Relaxed surfaces of Fe3Sn7 (Im-3m)

Miller indices refer to the conventional cell with roughly a = 9.3 Å. A slab's termination, or an adsorbate's site, needn't be the most stable one. Unless it was free, the lattice is the bulk crystal's, which may come from another functional.

A (100) slab (24 Fe and 56 Sn atoms), relaxed in r2SCAN:
80
Lattice="9.4501 0 0 0 9.4501 0 0 0 33.0842" pbc="T T F"
Sn 4.725 0 7.153
Sn 3.101 3 7.855
Sn 6.349 3 7.855
Sn 3.101 6.45 7.855
Sn 6.349 6.45 7.855
Fe 0 0 8.656
Sn 0 2.545 8.865
Sn 0 6.905 8.865
Sn 2.412 0 9.345
Sn 7.038 0 9.345
Fe 1.395 4.725 9.526
Fe 8.055 4.725 9.526
Fe 4.725 1.249 9.645
Fe 4.725 8.201 9.645
Fe 0 0 10.947
Sn 3.167 3.179 10.873
Sn 6.283 3.179 10.873
Sn 3.167 6.271 10.873
Sn 6.283 6.271 10.873
Sn 0 4.725 11.757
Sn 4.725 0 11.935
Sn 1.567 1.576 12.691
Sn 7.883 1.576 12.691
Sn 1.567 7.874 12.691
Sn 7.883 7.874 12.691
Fe 4.725 4.725 12.846
Sn 2.346 4.725 14.126
Sn 7.104 4.725 14.126
Fe 3.42 0 14.245
Fe 6.03 0 14.245
Sn 4.725 2.34 14.175
Fe 0 3.446 14.194
Fe 0 6.004 14.194
Sn 4.725 7.11 14.175
Fe 4.725 4.725 15.419
Sn 1.536 1.53 15.724
Sn 7.914 1.53 15.724
Sn 1.536 7.92 15.724
Sn 7.914 7.92 15.724
Sn 0 4.725 16.522
Sn 4.725 0 16.562
Sn 3.189 3.195 17.361
Sn 6.261 3.195 17.361
Sn 3.189 6.255 17.361
Sn 6.261 6.255 17.361
Fe 0 0 17.665
Fe 1.305 4.725 18.839
Fe 8.145 4.725 18.839
Fe 4.725 1.279 18.89
Sn 0 2.385 18.909
Sn 0 7.065 18.909
Fe 4.725 8.171 18.89
Sn 2.379 0 18.958
Sn 7.071 0 18.958
Fe 0 0 20.238
Sn 3.158 3.149 20.393
Sn 6.292 3.149 20.393
Sn 3.158 6.301 20.393
Sn 6.292 6.301 20.393
Sn 0 4.725 21.149
Sn 4.725 0 21.327
Fe 4.725 4.725 22.137
Sn 1.558 1.546 22.212
Sn 7.892 1.546 22.212
Sn 1.558 7.904 22.212
Sn 7.892 7.904 22.212
Fe 0 3.476 23.438
Fe 0 5.974 23.438
Fe 3.33 0 23.558
Fe 6.12 0 23.558
Sn 2.313 4.725 23.739
Sn 7.137 4.725 23.739
Sn 4.725 2.18 24.22
Sn 4.725 7.27 24.22
Fe 4.725 4.725 24.428
Sn 1.624 1.726 25.229
Sn 7.826 1.726 25.229
Sn 1.624 7.724 25.229
Sn 7.826 7.724 25.229
Sn 0 4.725 25.931

A (100) slab (24 Fe and 56 Sn atoms, net moment 1.2 μB), relaxed in r2SCAN with the first 40 atoms held:
80
Lattice="9.4501 0 0 0 9.4501 0 0 0 32.2437" pbc="T T F"
Sn 4.725 0 11.841
Sn 0 4.725 11.841
Sn 1.542 1.542 12.681
Sn 7.908 1.542 12.681
Sn 1.542 7.908 12.681
Sn 7.908 7.908 12.681
Fe 4.725 4.725 12.903
Fe 3.431 0 14.192
Fe 6.019 0 14.192
Sn 4.725 2.348 14.192
Fe 0 3.431 14.192
Sn 2.348 4.725 14.192
Sn 7.102 4.725 14.192
Fe 0 6.019 14.192
Sn 4.725 7.102 14.192
Fe 4.725 4.725 15.48
Sn 1.542 1.542 15.702
Sn 7.908 1.542 15.702
Sn 1.542 7.908 15.702
Sn 7.908 7.908 15.702
Sn 4.725 0 16.542
Sn 0 4.725 16.542
Sn 3.183 3.183 17.382
Sn 6.267 3.183 17.382
Sn 3.183 6.267 17.382
Sn 6.267 6.267 17.382
Fe 0 0 17.604
Sn 2.377 0 18.893
Sn 7.073 0 18.893
Fe 4.725 1.294 18.893
Sn 0 2.377 18.893
Fe 1.294 4.725 18.893
Fe 8.156 4.725 18.893
Sn 0 7.073 18.893
Fe 4.725 8.156 18.893
Fe 0 0 20.181
Sn 3.183 3.183 20.403
Sn 6.267 3.183 20.403
Sn 3.183 6.267 20.403
Sn 6.267 6.267 20.403
Sn 4.725 0 7.088
Sn 0 4.725 7.088
Sn 2.731 2.731 7.805
Sn 6.719 2.731 7.805
Sn 2.731 6.719 7.805
Sn 6.719 6.719 7.805
Fe 0 0 8.479
Sn 2.401 0 9.388
Sn 7.049 0 9.388
Sn 0 2.401 9.388
Sn 0 7.049 9.388
Fe 4.725 1.267 9.56
Fe 1.267 4.725 9.56
Fe 8.183 4.725 9.56
Fe 4.725 8.183 9.56
Sn 3.188 3.188 10.846
Sn 6.263 3.188 10.846
Sn 3.188 6.263 10.846
Sn 6.263 6.263 10.846
Fe 0 0 10.883
Sn 4.725 0 21.258
Sn 0 4.725 21.258
Sn 1.551 1.551 22.147
Sn 7.899 1.551 22.147
Sn 1.551 7.899 22.147
Sn 7.899 7.899 22.147
Fe 4.725 4.725 22.189
Fe 3.336 0 23.469
Fe 6.114 0 23.469
Fe 0 3.336 23.469
Fe 0 6.114 23.469
Sn 4.725 2.218 24.024
Sn 2.218 4.725 24.024
Sn 7.232 4.725 24.024
Sn 4.725 7.232 24.024
Fe 4.725 4.725 24.453
Sn 1.707 1.707 25.143
Sn 7.743 1.707 25.143
Sn 1.707 7.743 25.143
Sn 7.743 7.743 25.143

A (110) slab (24 Fe and 56 Sn atoms, net moment 0.2 μB), relaxed in r2SCAN with the first 28 atoms held:
80
Lattice="9.4501 0 0 0 13.3305 0 0 0 27.6203" pbc="T T F"
Sn 3.183 2.124 12.132
Sn 6.267 2.124 12.132
Fe 3.431 6.631 12.149
Fe 6.019 6.631 12.149
Sn 1.542 8.79 12.132
Sn 7.908 8.79 12.132
Fe 1.294 13.297 12.149
Fe 8.156 13.297 12.149
Sn 1.542 4.473 12.166
Sn 7.908 4.473 12.166
Sn 3.183 11.138 12.166
Sn 6.267 11.138 12.166
Sn 0 1.624 13.815
Sn 4.725 4.967 13.805
Sn 4.725 8.289 13.815
Sn 0 11.632 13.805
Sn 1.542 6.603 14.307
Sn 7.908 6.603 14.307
Sn 3.183 13.268 14.307
Sn 6.267 13.268 14.307
Fe 4.725 2.373 14.568
Fe 0 4.199 14.569
Fe 0 9.038 14.568
Fe 4.725 10.864 14.569
Sn 2.348 3.282 15.481
Sn 7.102 3.282 15.481
Sn 2.377 9.947 15.481
Sn 7.073 9.947 15.481
Sn 0 8.328 7.146
Sn 0 4.964 7.182
Sn 3.231 6.616 7.487
Sn 6.219 6.616 7.487
Sn 1.437 13.321 7.546
Sn 8.013 13.321 7.546
Fe 0 2.408 8.087
Fe 4.725 4.293 8.073
Fe 4.725 8.937 8.065
Fe 0 10.895 8.053
Sn 2.462 3.046 8.48
Sn 6.988 3.046 8.48
Sn 2.428 10.119 8.505
Sn 7.022 10.119 8.505
Fe 4.725 2.466 9.811
Fe 0 4.211 9.778
Fe 0 9.097 9.752
Fe 4.725 10.817 9.793
Sn 1.545 6.663 9.879
Sn 7.905 6.663 9.879
Sn 3.186 13.3 9.904
Sn 6.264 13.3 9.904
Sn 0 1.594 10.513
Sn 4.725 5.007 10.525
Sn 4.725 8.281 10.541
Sn 0 11.695 10.493
Fe 0 2.364 16.325
Fe 4.725 4.22 16.334
Fe 0 10.912 16.319
Fe 4.725 8.999 16.362
Sn 1.522 0.006 16.633
Sn 7.928 0.006 16.633
Sn 3.237 6.619 16.574
Sn 6.213 6.619 16.574
Sn 4.725 11.489 17.174
Sn 4.725 1.773 17.274
Sn 0 8.472 17.32
Sn 0 4.671 17.43
Fe 1.318 6.589 18.538
Fe 8.132 6.589 18.538
Sn 3.145 8.724 18.738
Sn 6.305 8.724 18.738
Fe 3.482 13.244 18.687
Fe 5.968 13.244 18.687
Sn 3.183 4.525 18.797
Sn 6.267 4.525 18.797
Sn 1.529 11.271 18.848
Sn 7.921 11.271 18.848
Sn 1.602 1.948 18.946
Sn 7.848 1.948 18.946
Sn 4.725 11.639 20.473
Sn 4.725 1.369 20.597

A (111) slab (24 Fe and 56 Sn atoms, net moment 0.6 μB), relaxed in r2SCAN with the first 38 atoms held:
80
Lattice="13.3305 0 0 6.6313 11.5641 0 0 0 25.0317" pbc="T T F"
Fe 13.398 4.958 10.538
Fe 10.966 9.157 10.538
Fe 15.805 9.156 10.539
Sn 6.761 1.396 10.667
Sn 4.575 5.171 10.667
Sn 8.891 5.151 10.695
Sn 3.417 0.038 11.146
Sn 1.733 2.946 11.146
Sn 10.083 0.061 11.162
Sn 11.741 2.94 11.154
Sn 5.068 8.716 11.162
Sn 8.391 8.722 11.154
Sn 11.24 6.511 11.613
Sn 15.557 6.492 11.641
Sn 13.37 10.266 11.641
Fe 4.326 2.506 11.769
Fe 9.165 2.506 11.77
Fe 6.733 6.704 11.77
Sn 6.761 3.917 12.445
Sn 0.074 0.043 12.587
Fe 2.509 1.453 13.262
Fe 11 1.454 13.262
Fe 6.733 8.819 13.262
Sn 13.426 5.258 13.391
Sn 11.24 9.032 13.391
Sn 15.557 9.012 13.419
Sn 5.102 1.014 13.886
Sn 8.425 1.019 13.878
Sn 3.417 3.922 13.886
Sn 10.083 3.899 13.869
Sn 5.075 6.801 13.878
Sn 8.398 6.807 13.869
Sn 17.905 10.373 14.336
Sn 13.404 2.563 14.364
Sn 8.891 10.353 14.364
Fe 10.992 6.368 14.493
Fe 15.831 6.367 14.493
Fe 13.398 10.566 14.493
Sn 6.709 3.887 7.039
Sn 2.093 1.213 7.936
Sn 11.362 1.237 7.981
Sn 6.725 9.241 7.981
Fe 6.7 1.187 8.062
Fe 4.363 5.222 8.062
Fe 9.048 5.241 8.082
Sn 15.092 4.729 8.336
Sn 16.876 7.776 8.336
Sn 11.61 10.74 8.336
Sn 15.141 10.772 8.336
Sn 11.66 4.701 8.371
Sn 9.878 7.777 8.371
Sn 4.505 2.61 8.883
Sn 8.899 2.621 8.866
Sn 6.701 6.416 8.866
Fe 13.401 2.867 9.119
Fe 9.153 10.199 9.119
Fe 17.621 10.208 9.122
Sn 13.428 7.779 9.548
Sn 0.096 0.056 9.77
Sn 6.738 3.904 15.261
Sn 13.369 7.745 15.484
Fe 6.764 1.093 15.913
Fe 4.313 5.324 15.913
Fe 9.176 5.316 15.909
Sn 2.33 1.35 16.149
Sn 11.266 1.338 16.165
Sn 6.765 9.107 16.165
Sn 11.656 4.752 16.696
Sn 15.187 4.783 16.696
Sn 9.921 7.747 16.696
Sn 16.919 7.747 16.661
Sn 11.704 10.795 16.696
Sn 15.137 10.823 16.661
Fe 17.749 10.282 16.95
Fe 13.465 2.772 16.969
Fe 9.103 10.302 16.969
Sn 4.741 2.747 17.096
Sn 8.804 2.723 17.051
Sn 6.741 6.283 17.051
Sn 0.126 0.073 17.993
